Relaxed crystal structures

Eu2Os3B5 (C2), relaxed in r2SCAN:
{"group": "C2", "cell": {"a": 10.685, "b": 4.058, "c": 8.055, "beta": 125.24}, "sites": [["Eu", "4c", 0.1651, 0, 0.7648], ["Os", "2a", 0, 0.2156, 0], ["Os", "4c", 0.1326, 0.4847, 0.4042], ["B", "2b", 0, 0.4946, 0.5], ["B", "4c", 0.0259, 0.7222, 0.1199], ["B", "4c", 0.1455, 0.001, 0.3128]]}

TcOsB2 (P-6m2), relaxed in r2SCAN:
{"group": "P-6m2", "cell": {"a": 2.869, "c": 5.801}, "sites": [["Os", "1a", 0, 0, 0], ["Tc", "1b", 0, 0, 0.5], ["B", "2h", "1/3", "2/3", 0.2486]]}

OsB (P-6m2), relaxed in HSE06:
{"group": "P-6m2", "cell": {"a": 2.866, "c": 2.86}, "sites": [["Os", "1a", 0, 0, 0], ["B", "1d", "1/3", "2/3", 0.5]]}

Os2BeB (P-6m2), relaxed in r2SCAN:
{"group": "P-6m2", "cell": {"a": 2.838, "c": 6.178}, "sites": [["B", "1a", 0, 0, 0], ["Be", "1b", 0, 0, 0.5], ["Os", "2h", "1/3", "2/3", 0.2337]]}

OsB (P63/mmc), relaxed in r2SCAN:
{"group": "P6_3/mmc", "cell": {"a": 2.88, "c": 5.784}, "sites": [["Os", "2a", 0, 0, 0], ["B", "2c", "1/3", "2/3", 0.25]]}
